Relaxed crystal structures

CdGeAs2 (I-42d), relaxed in HSEsol:
{"group": "I-42d", "cell": {"a": 5.914, "c": 11.223}, "sites": [["Cd", "4a", 0, 0, 0], ["Ge", "4b", 0, 0, 0.5], ["As", "8d", 0.2782, 0.25, 0.125]]}

Cd16Ge15As32Te (P-4), relaxed in HSEsol:
{"group": "P-4", "cell": {"a": 11.938, "c": 11.256}, "sites": [["Te", "1a", 0, 0, 0], ["Ge", "1c", 0.5, 0.5, 0], ["Ge", "2g", 0, 0.5, 0], ["Ge", "4h", 0.002, 0.2577, 0.2575], ["Ge", "4h", 0.5001, 0.2517, 0.2487], ["Ge", "4h", 0.2519, 0.2522, 0.5003], ["Cd", "1b", 0, 0, 0.5], ["Cd", "1d", 0.5, 0.5, 0.5], ["Cd", "2g", 0, 0.5, 0.5092], ["Cd", "4h", 0.2512, 0.2521, 0.0013], ["Cd", "4h", 0.2537, -0.0053, 0.2575], ["Cd", "4h", 0.2494, 0.5006, 0.2488], ["As", "4h", 0.1212, 0.1357, 0.1441], ["As", "4h", 0.6093, 0.1255, 0.1251], ["As", "4h", 0.1088, 0.6261, 0.1243], ["As", "4h", 0.6094, 0.6239, 0.1247], ["As", "4h", 0.1442, 0.1236, 0.6222], ["As", "4h", 0.6334, 0.1266, 0.618], ["As", "4h", 0.1438, 0.6249, 0.6268], ["As", "4h", 0.6388, 0.6247, 0.6266]]}

CaCd15Ge15SiAs32 (P1), relaxed in HSEsol:
{"group": "P1", "cell": {"a": 11.875, "b": 11.765, "c": 11.362, "alpha": 90.05, "beta": 89.47, "gamma": 90}, "sites": [["Ca", "1a", 0.0004, 0.0326, 0.0002], ["Si", "1a", 0.255, 1.0066, 0.2618], ["Ge", "1a", 0.4942, 0.0047, 0.0003], ["Ge", "1a", -0.0001, 0.498, 0.0001], ["Ge", "1a", 0.4973, 0.5038, 0.0006], ["Ge", "1a", 0.0145, 0.2551, 0.2681], ["Ge", "1a", -0.0016, 0.7494, 0.2472], ["Ge", "1a", 0.4975, 0.2457, 0.2427], ["Ge", "1a", 0.4944, 0.7547, 0.2548], ["Ge", "1a", 0.2476, 0.248, 0.5044], ["Ge", "1a", 0.2549, 0.7534, 0.4991], ["Ge", "1a", 0.7468, 0.2515, 0.4929], ["Ge", "1a", 0.75, 0.7475, 0.499], ["Ge", "1a", 0.2595, -0.0076, 0.7421], ["Ge", "1a", 0.7316, 0.0071, 0.7386], ["Ge", "1a", 0.2481, 0.5, 0.7489], ["Ge", "1a", 0.7502, 0.5015, 0.7499], ["Cd", "1a", 0.2532, 0.2509, -0.0049], ["Cd", "1a", 0.2385, 0.7538, -0.0058], ["Cd", "1a", 0.7458, 0.2503, -0.0018], ["Cd", "1a", 0.7484, 0.7496, 0.0037], ["Cd", "1a", 0.7613, -0.008, 0.241], ["Cd", "1a", 0.2506, 0.4978, 0.25], ["Cd", "1a", 0.7546, 0.5002, 0.2444], ["Cd", "1a", -0.0034, 0.0042, 0.5061], ["Cd", "1a", 0.5062, -0.0069, 0.4898], ["Cd", "1a", 0.0004, 0.5086, 0.5137], ["Cd", "1a", 0.5021, 0.4994, 0.4992], ["Cd", "1a", -0.0102, 0.2494, 0.7425], ["Cd", "1a", -0.0003, 0.7607, 0.7565], ["Cd", "1a", 0.5036, 0.2559, 0.7528], ["Cd", "1a", 0.4988, 0.7473, 0.7547], ["As", "1a", 0.1425, 0.1333, 0.159], ["As", "1a", 0.6112, 0.1198, 0.1257], ["As", "1a", 0.1111, 0.622, 0.126], ["As", "1a", 0.6023, 0.6307, 0.1256], ["As", "1a", 0.3891, 0.3741, 0.1217], ["As", "1a", 0.9003, 0.3629, 0.1259], ["As", "1a", 0.3736, 0.8861, 0.1351], ["As", "1a", 0.8954, 0.8635, 0.1202], ["As", "1a", 0.1203, 0.3859, 0.8706], ["As", "1a", 0.6255, 0.3953, 0.8794], ["As", "1a", 0.1339, 0.8964, 0.8654], ["As", "1a", 0.6204, 0.8898, 0.8778], ["As", "1a", 0.3758, 0.111, 0.8688], ["As", "1a", 0.8485, 0.1203, 0.8518], ["As", "1a", 0.3697, 0.6097, 0.8781], ["As", "1a", 0.8755, 0.6104, 0.8752], ["As", "1a", 0.3618, 0.3744, 0.6249], ["As", "1a", 0.8545, 0.3778, 0.6182], ["As", "1a", 0.3722, 0.8724, 0.6175], ["As", "1a", 0.8519, 0.8764, 0.6259], ["As", "1a", 0.1427, 0.1222, 0.6299], ["As", "1a", 0.6264, 0.1302, 0.6108], ["As", "1a", 0.1406, 0.6335, 0.6293], ["As", "1a", 0.6388, 0.6247, 0.626], ["As", "1a", 0.3731, 0.13, 0.3755], ["As", "1a", 0.8765, 0.1404, 0.3727], ["As", "1a", 0.3741, 0.638, 0.3754], ["As", "1a", 0.8809, 0.6376, 0.3788], ["As", "1a", 0.1282, 0.3712, 0.392], ["As", "1a", 0.6208, 0.3586, 0.3668], ["As", "1a", 0.1327, 0.8716, 0.3703], ["As", "1a", 0.631, 0.8578, 0.3687]]}

CaCd15Ge15SiAs32 (P1), relaxed in HSEsol:
{"group": "P1", "cell": {"a": 11.884, "b": 11.878, "c": 11.179, "alpha": 90, "beta": 89.94, "gamma": 90.02}, "sites": [["Si", "1a", -0.0053, 0.0019, -0.0021], ["Ca", "1a", 0.2482, 1.0038, 0.2436], ["Ge", "1a", 0.5045, -0.0004, -0.0015], ["Ge", "1a", 0, 0.501, -0.0009], ["Ge", "1a", 0.4995, 0.5005, -0.0009], ["Ge", "1a", -0.0058, 0.2544, 0.2477], ["Ge", "1a", -0.004, 0.7483, 0.2498], ["Ge", "1a", 0.5045, 0.2546, 0.2517], ["Ge", "1a", 0.5045, 0.7458, 0.2493], ["Ge", "1a", 0.2501, 0.2545, 0.5014], ["Ge", "1a", 0.2489, 0.7469, 0.5014], ["Ge", "1a", 0.7503, 0.25, 0.5011], ["Ge", "1a", 0.7502, 0.7513, 0.5008], ["Ge", "1a", 0.2484, 0.0012, 0.7513], ["Ge", "1a", 0.7506, 0.0002, 0.7476], ["Ge", "1a", 0.2494, 0.501, 0.7525], ["Ge", "1a", 0.7501, 0.5007, 0.7498], ["Cd", "1a", 0.2501, 0.2492, 0.0013], ["Cd", "1a", 0.2489, 0.7528, 0.0018], ["Cd", "1a", 0.7505, 0.2508, -0.0016], ["Cd", "1a", 0.7504, 0.7513, -0.0011], ["Cd", "1a", 0.7504, -0.0001, 0.2495], ["Cd", "1a", 0.2497, 0.5007, 0.2486], ["Cd", "1a", 0.7497, 0.5013, 0.2506], ["Cd", "1a", 0.0019, 0.0006, 0.4977], ["Cd", "1a", 0.4984, 0, 0.4993], ["Cd", "1a", -0.0004, 0.5005, 0.4999], ["Cd", "1a", 0.5002, 0.5007, 0.5012], ["Cd", "1a", 0, 0.2494, 0.7519], ["Cd", "1a", 0.001, 0.753, 0.752], ["Cd", "1a", 0.4991, 0.2495, 0.7498], ["Cd", "1a", 0.4982, 0.7508, 0.7495], ["As", "1a", 0.0946, 0.1313, 0.114], ["As", "1a", 0.6125, 0.1266, 0.1254], ["As", "1a", 0.1099, 0.6258, 0.125], ["As", "1a", 0.6141, 0.6225, 0.1231], ["As", "1a", 0.3899, 0.3752, 0.1254], ["As", "1a", 0.8852, 0.3796, 0.1233], ["As", "1a", 0.4003, 0.869, 0.1207], ["As", "1a", 0.8903, 0.8777, 0.1217], ["As", "1a", 0.1255, 0.3885, 0.8764], ["As", "1a", 0.6243, 0.3893, 0.8736], ["As", "1a", 0.1215, 0.8944, 0.8806], ["As", "1a", 0.6265, 0.889, 0.8716], ["As", "1a", 0.3755, 0.1101, 0.8766], ["As", "1a", 0.8745, 0.1084, 0.8754], ["As", "1a", 0.3735, 0.6131, 0.8764], ["As", "1a", 0.8754, 0.6118, 0.874], ["As", "1a", 0.3605, 0.3776, 0.6276], ["As", "1a", 0.8616, 0.3747, 0.6262], ["As", "1a", 0.3584, 0.8754, 0.6249], ["As", "1a", 0.8629, 0.8763, 0.6237], ["As", "1a", 0.1393, 0.1265, 0.6244], ["As", "1a", 0.6381, 0.1245, 0.6243], ["As", "1a", 0.1378, 0.6244, 0.6278], ["As", "1a", 0.6391, 0.6264, 0.6258], ["As", "1a", 0.3806, 0.1494, 0.3795], ["As", "1a", 0.8746, 0.1397, 0.3748], ["As", "1a", 0.3756, 0.638, 0.3746], ["As", "1a", 0.8723, 0.6381, 0.3757], ["As", "1a", 0.1236, 0.362, 0.373], ["As", "1a", 0.6284, 0.3643, 0.3771], ["As", "1a", 0.1207, 0.8524, 0.3775], ["As", "1a", 0.6251, 0.8611, 0.3749]]}

Cd16PbGe15As32 (P-4), relaxed in HSEsol:
{"group": "P-4", "cell": {"a": 11.927, "c": 11.201}, "sites": [["Pb", "1a", 0, 0, 0], ["Ge", "1c", 0.5, 0.5, 0], ["Ge", "2g", 0, 0.5, -0.0007], ["Ge", "4h", 0.0014, 0.2551, 0.2546], ["Ge", "4h", 0.5001, 0.251, 0.2495], ["Ge", "4h", 0.251, 0.2513, 0.5007], ["Cd", "1b", 0, 0, 0.5], ["Cd", "1d", 0.5, 0.5, 0.5], ["Cd", "2g", 0, 0.5, 0.5046], ["Cd", "4h", 0.2512, 0.2529, -0.0009], ["Cd", "4h", 0.2521, -0.0014, 0.2561], ["Cd", "4h", 0.2494, 0.5001, 0.2488], ["As", "4h", 0.1191, 0.1346, 0.1378], ["As", "4h", 0.6095, 0.1245, 0.1266], ["As", "4h", 0.1089, 0.6254, 0.1243], ["As", "4h", 0.609, 0.6243, 0.1246], ["As", "4h", 0.1427, 0.124, 0.6238], ["As", "4h", 0.6365, 0.1258, 0.6207], ["As", "4h", 0.143, 0.6241, 0.6245], ["As", "4h", 0.6394, 0.625, 0.6263]]}

AgCd15Ge15BiAs32 (P-4), relaxed in HSEsol:
{"group": "P-4", "cell": {"a": 11.93, "c": 11.174}, "sites": [["Bi", "1a", 0, 0, 0], ["Ge", "1c", 0.5, 0.5, 0], ["Ge", "2g", 0, 0.5, -0.0022], ["Ge", "4h", -0.0032, 0.2556, 0.2562], ["Ge", "4h", 0.5, 0.2508, 0.2495], ["Ge", "4h", 0.2507, 0.2512, 0.5018], ["Ag", "1b", 0, 0, 0.5], ["Cd", "1d", 0.5, 0.5, 0.5], ["Cd", "2g", 0, 0.5, 0.5042], ["Cd", "4h", 0.2513, 0.2537, -0.0016], ["Cd", "4h", 0.2506, -0.0063, 0.2622], ["Cd", "4h", 0.2496, 0.5005, 0.2492], ["As", "4h", 0.1197, 0.1349, 0.1413], ["As", "4h", 0.6101, 0.1241, 0.1277], ["As", "4h", 0.1096, 0.6248, 0.1229], ["As", "4h", 0.6092, 0.6241, 0.1249], ["As", "4h", 0.1416, 0.1203, 0.617], ["As", "4h", 0.6373, 0.126, 0.6221], ["As", "4h", 0.1432, 0.625, 0.6251], ["As", "4h", 0.6393, 0.6242, 0.626]]}

CuCd15Ge15BiAs32 (P-4), relaxed in HSEsol:
{"group": "P-4", "cell": {"a": 11.888, "c": 11.18}, "sites": [["Bi", "1a", 0, 0, 0], ["Ge", "1c", 0.5, 0.5, 0], ["Ge", "2g", 0, 0.5, -0.0007], ["Ge", "4h", -0.003, 0.2528, 0.2578], ["Ge", "4h", 0.5002, 0.2504, 0.2501], ["Ge", "4h", 0.2474, 0.2481, 0.5008], ["Cu", "1b", 0, 0, 0.5], ["Cd", "1d", 0.5, 0.5, 0.5], ["Cd", "2g", 0, 0.5, 0.5034], ["Cd", "4h", 0.252, 0.254, -0.0013], ["Cd", "4h", 0.2494, -0.0075, 0.2631], ["Cd", "4h", 0.25, 0.5011, 0.2501], ["As", "4h", 0.1206, 0.1345, 0.1408], ["As", "4h", 0.6102, 0.1242, 0.1273], ["As", "4h", 0.1098, 0.6259, 0.1247], ["As", "4h", 0.609, 0.6238, 0.1258], ["As", "4h", 0.1342, 0.1137, 0.6107], ["As", "4h", 0.6377, 0.1258, 0.6231], ["As", "4h", 0.1421, 0.6254, 0.6252], ["As", "4h", 0.6418, 0.6262, 0.6247]]}

Cd15AlGe15BiAs32 (P1), relaxed in HSEsol:
{"group": "P1", "cell": {"a": 11.916, "b": 11.858, "c": 11.325, "alpha": 89.89, "beta": 89.45, "gamma": 90.01}, "sites": [["Bi", "1a", 0.0067, 0.0078, -0.0034], ["Al", "1a", 0.2571, 1.0025, 0.2623], ["Ge", "1a", 0.4972, 0.0025, 0.0003], ["Ge", "1a", 0.0009, 0.4988, -0.0001], ["Ge", "1a", 0.5009, 0.501, 0.0001], ["Ge", "1a", 0.0101, 0.2546, 0.2626], ["Ge", "1a", 0.0025, 0.7484, 0.2509], ["Ge", "1a", 0.4997, 0.249, 0.2457], ["Ge", "1a", 0.4978, 0.7509, 0.2516], ["Ge", "1a", 0.2502, 0.2496, 0.5032], ["Ge", "1a", 0.2537, 0.7506, 0.4996], ["Ge", "1a", 0.747, 0.2521, 0.496], ["Ge", "1a", 0.7495, 0.7474, 0.4977], ["Ge", "1a", 0.2566, -0.0041, 0.7438], ["Ge", "1a", 0.7361, 0.0037, 0.739], ["Ge", "1a", 0.2504, 0.4995, 0.7502], ["Ge", "1a", 0.7484, 0.5001, 0.7498], ["Cd", "1a", 0.2515, 0.2526, 0.0014], ["Cd", "1a", 0.2525, 0.75, 0.0011], ["Cd", "1a", 0.751, 0.2503, -0.0033], ["Cd", "1a", 0.749, 0.7496, -0.0009], ["Cd", "1a", 0.7519, 0.0025, 0.2507], ["Cd", "1a", 0.2508, 0.4992, 0.2505], ["Cd", "1a", 0.754, 0.4999, 0.2451], ["Cd", "1a", -0.0002, 0.0014, 0.5021], ["Cd", "1a", 0.5025, -0.0028, 0.4906], ["Cd", "1a", -0.0001, 0.5048, 0.5077], ["Cd", "1a", 0.5019, 0.499, 0.4994], ["Cd", "1a", -0.0042, 0.2533, 0.7426], ["Cd", "1a", -0.0071, 0.749, 0.7442], ["Cd", "1a", 0.5001, 0.2515, 0.7521], ["Cd", "1a", 0.4993, 0.7489, 0.7515], ["As", "1a", 0.1353, 0.1311, 0.1547], ["As", "1a", 0.6107, 0.1241, 0.1234], ["As", "1a", 0.1116, 0.6238, 0.1245], ["As", "1a", 0.6075, 0.6273, 0.1245], ["As", "1a", 0.391, 0.3755, 0.124], ["As", "1a", 0.8975, 0.3676, 0.1255], ["As", "1a", 0.3831, 0.8823, 0.1333], ["As", "1a", 0.8854, 0.866, 0.133], ["As", "1a", 0.1232, 0.3874, 0.8729], ["As", "1a", 0.6254, 0.3903, 0.8766], ["As", "1a", 0.1366, 0.875, 0.8574], ["As", "1a", 0.622, 0.8899, 0.8757], ["As", "1a", 0.3726, 0.1094, 0.874], ["As", "1a", 0.8583, 0.1165, 0.8527], ["As", "1a", 0.3749, 0.608, 0.8762], ["As", "1a", 0.8742, 0.6078, 0.875], ["As", "1a", 0.3618, 0.3743, 0.6257], ["As", "1a", 0.855, 0.3773, 0.6209], ["As", "1a", 0.3676, 0.8736, 0.6188], ["As", "1a", 0.8533, 0.8763, 0.6217], ["As", "1a", 0.1419, 0.1231, 0.6273], ["As", "1a", 0.6292, 0.1284, 0.6138], ["As", "1a", 0.1424, 0.6272, 0.6265], ["As", "1a", 0.639, 0.6247, 0.6254], ["As", "1a", 0.3746, 0.1377, 0.3745], ["As", "1a", 0.8771, 0.1421, 0.3762], ["As", "1a", 0.3754, 0.6382, 0.3752], ["As", "1a", 0.8783, 0.6377, 0.3766], ["As", "1a", 0.1278, 0.3674, 0.3872], ["As", "1a", 0.6238, 0.3602, 0.369], ["As", "1a", 0.1315, 0.8651, 0.3727], ["As", "1a", 0.6275, 0.8571, 0.3707]]}

LiCd15Ge15BiAs32 (P-4), relaxed in HSEsol:
{"group": "P-4", "cell": {"a": 11.929, "c": 11.15}, "sites": [["Bi", "1a", 0, 0, 0], ["Ge", "1c", 0.5, 0.5, 0], ["Ge", "2g", 0, 0.5, -0.0025], ["Ge", "4h", -0.0032, 0.2559, 0.2571], ["Ge", "4h", 0.5, 0.2504, 0.2492], ["Ge", "4h", 0.251, 0.2517, 0.5014], ["Li", "1b", 0, 0, 0.5], ["Cd", "1d", 0.5, 0.5, 0.5], ["Cd", "2g", 0, 0.5, 0.5049], ["Cd", "4h", 0.2506, 0.2537, -0.0012], ["Cd", "4h", 0.2481, -0.008, 0.2654], ["Cd", "4h", 0.25, 0.5009, 0.2485], ["As", "4h", 0.1195, 0.1346, 0.1423], ["As", "4h", 0.611, 0.1233, 0.1285], ["As", "4h", 0.1098, 0.6252, 0.1227], ["As", "4h", 0.609, 0.6244, 0.1247], ["As", "4h", 0.1422, 0.1172, 0.6119], ["As", "4h", 0.6364, 0.1264, 0.6224], ["As", "4h", 0.143, 0.6255, 0.6257], ["As", "4h", 0.6394, 0.6238, 0.6262]]}

ThCd16Ge15As32 (P-4), relaxed in HSEsol:
{"group": "P-4", "cell": {"a": 11.853, "c": 11.377}, "sites": [["Th", "1a", 0, 0, 0], ["Ge", "1c", 0.5, 0.5, 0], ["Ge", "2g", 0, 0.5, 0.0001], ["Ge", "4h", 0.0038, 0.2633, 0.2614], ["Ge", "4h", 0.5007, 0.2495, 0.2494], ["Ge", "4h", 0.2512, 0.2515, 0.5021], ["Cd", "1b", 0, 0, 0.5], ["Cd", "1d", 0.5, 0.5, 0.5], ["Cd", "2g", 0, 0.5, 0.5133], ["Cd", "4h", 0.2542, 0.2527, -0.0028], ["Cd", "4h", 0.2483, 0.0007, 0.2533], ["Cd", "4h", 0.2515, 0.4981, 0.2483], ["As", "4h", 0.1205, 0.1471, 0.1429], ["As", "4h", 0.6126, 0.1234, 0.1262], ["As", "4h", 0.1105, 0.6234, 0.1268], ["As", "4h", 0.6089, 0.6255, 0.1239], ["As", "4h", 0.1423, 0.1227, 0.6248], ["As", "4h", 0.6287, 0.1274, 0.6139], ["As", "4h", 0.1417, 0.6266, 0.6265], ["As", "4h", 0.6375, 0.6244, 0.6269]]}

CuCd15Ge15BiAs32 (P-4), relaxed in r2SCAN:
{"group": "P-4", "cell": {"a": 11.941, "c": 11.359}, "sites": [["Bi", "1a", 0, 0, 0], ["Ge", "1c", 0.5, 0.5, 0], ["Ge", "2g", 0, 0.5, 0.0002], ["Ge", "4h", -0.0018, 0.2517, 0.2586], ["Ge", "4h", 0.5005, 0.2507, 0.2503], ["Ge", "4h", 0.2467, 0.2473, 0.5007], ["Cu", "1b", 0, 0, 0.5], ["Cd", "1d", 0.5, 0.5, 0.5], ["Cd", "2g", 0, 0.5, 0.5038], ["Cd", "4h", 0.2524, 0.2536, -0.0016], ["Cd", "4h", 0.2498, -0.0079, 0.2613], ["Cd", "4h", 0.2498, 0.5012, 0.2497], ["As", "4h", 0.1229, 0.1351, 0.141], ["As", "4h", 0.6111, 0.1245, 0.1265], ["As", "4h", 0.1102, 0.6267, 0.1256], ["As", "4h", 0.6099, 0.6238, 0.1258], ["As", "4h", 0.1306, 0.1129, 0.6107], ["As", "4h", 0.6363, 0.1259, 0.6226], ["As", "4h", 0.1408, 0.6254, 0.6254], ["As", "4h", 0.6406, 0.6269, 0.6244]]}
